Relaxed structures: BeCd4S5

In BeCd4S5, a fraction x of the Cd atoms was replaced by Hg. Every composition used one cell of 10 atoms with 4 of these sites, and the atoms and the lattice relaxed.

BeCd4S5 (I-4), relaxed in HSE06 (VASP):
{"group": "I-4", "cell": {"a": 8.935, "c": 5.692}, "sites": [["Be", "2a", 0, 0, 0], ["Cd", "8g", 0.1045, 0.2901, 0.5003], ["S", "2d", 0, 0.5, 0.75], ["S", "8g", 0.0835, 0.8221, 0.2134]]}

BeCd3HgS5 (P1), relaxed in PBEsol (Quantum ESPRESSO):
10
Lattice="-4.4362 4.4318 2.8268 4.4378 -4.4307 2.8276 4.4376 4.4322 -2.825" pbc="T T T"
Be 4.433 4.433 -2.822
S 2.858 5.173 -1.615
Cd 5.371 1.861 0.007
Cd 1.867 3.508 0.005
S 1.575 -0.757 1.194
S 0.014 4.434 1.424
S 3.706 2.863 1.613
Hg 2.562 0.92 2.821
Cd -0.919 2.572 2.819
S 0.728 1.59 4.461

BeCd3HgS5 (P1), relaxed in r2SCAN (VASP):
10
Lattice="-4.4713 4.4664 2.8522 4.4733 -4.4651 2.8533 4.4758 4.4696 -2.8501" pbc="T T T"
Be 4.471 4.471 -2.846
S 2.885 5.215 -1.628
Cd 5.418 1.878 0.01
Cd 1.883 3.535 0.004
S 1.586 -0.764 1.204
S 0.017 4.471 1.438
S 3.739 2.891 1.627
Hg 2.582 0.929 2.843
Cd -0.925 2.594 2.844
S 0.734 1.603 4.503

BeCd2Hg2S5 (P1), relaxed in PBEsol (Quantum ESPRESSO):
10
Lattice="-4.44 4.4355 2.8286 4.4402 -4.4381 2.8328 4.4469 4.445 -2.8326" pbc="T T T"
S 2.862 5.187 -1.649
Cd 5.367 1.869 -0.012
Hg 1.883 3.525 -0.001
Be 0.008 8.876 -0.004
S 1.57 -0.731 1.221
S -0.01 4.45 1.411
S 3.72 2.851 1.632
Cd 2.576 0.934 2.826
Hg -0.926 2.565 2.843
S 0.749 1.565 4.456

BeCd2Hg2S5 (P1), relaxed in r2SCAN (VASP):
10
Lattice="-4.4774 4.4719 2.8539 4.4776 -4.4754 2.8596 4.4841 4.4821 -2.8593" pbc="T T T"
S 2.887 5.231 -1.668
Cd 5.412 1.883 -0.012
Hg 1.898 3.559 -0.002
Be 0.008 8.947 -0.006
S 1.58 -0.737 1.233
S -0.013 4.487 1.424
S 3.752 2.875 1.646
Cd 2.597 0.943 2.849
Hg -0.932 2.584 2.875
S 0.758 1.573 4.498

BeCdHg3S5 (P1), relaxed in PBEsol (Quantum ESPRESSO):
10
Lattice="-4.4429 4.4464 2.8352 4.442 -4.4481 2.8364 4.4496 4.4548 -2.8379" pbc="T T T"
S 2.87 5.189 -1.643
Hg 5.36 1.89 -0.009
Hg 1.88 3.529 -0.008
S 1.584 -0.719 1.208
S -0.007 4.449 1.409
S 3.704 2.866 1.65
Cd 2.577 0.93 2.838
Hg -0.92 2.566 2.843
Be -4.441 4.444 2.834
S 0.748 1.565 4.465

BeCdHg3S5 (P1), relaxed in r2SCAN (VASP):
10
Lattice="-4.482 4.4852 2.8615 4.4807 -4.4876 2.8631 4.4857 4.4913 -2.8652" pbc="T T T"
S 2.896 5.234 -1.662
Hg 5.4 1.904 -0.009
Hg 1.896 3.566 -0.013
S 1.595 -0.724 1.219
S -0.011 4.484 1.421
S 3.732 2.89 1.666
Cd 2.599 0.937 2.863
Hg -0.928 2.585 2.877
Be -4.478 4.481 2.859
S 0.757 1.573 4.507

BeHg4S5 (I-4), relaxed in PBEsol (Quantum ESPRESSO):
{"group": "I-4", "cell": {"a": 8.911, "c": 5.68}, "sites": [["Be", "2a", 0, 0, 0], ["Hg", "8g", 0.1031, 0.2884, 0.4998], ["S", "2d", 0, 0.5, 0.75], ["S", "8g", 0.0826, 0.8226, 0.2105]]}

BeHg4S5 (I-4), relaxed in r2SCAN (VASP):
{"group": "I-4", "cell": {"a": 8.987, "c": 5.734}, "sites": [["Be", "2a", 0, 0, 0], ["Hg", "8g", 0.1024, 0.2882, 0.4991], ["S", "2d", 0, 0.5, 0.75], ["S", "8g", 0.0828, 0.823, 0.2101]]}
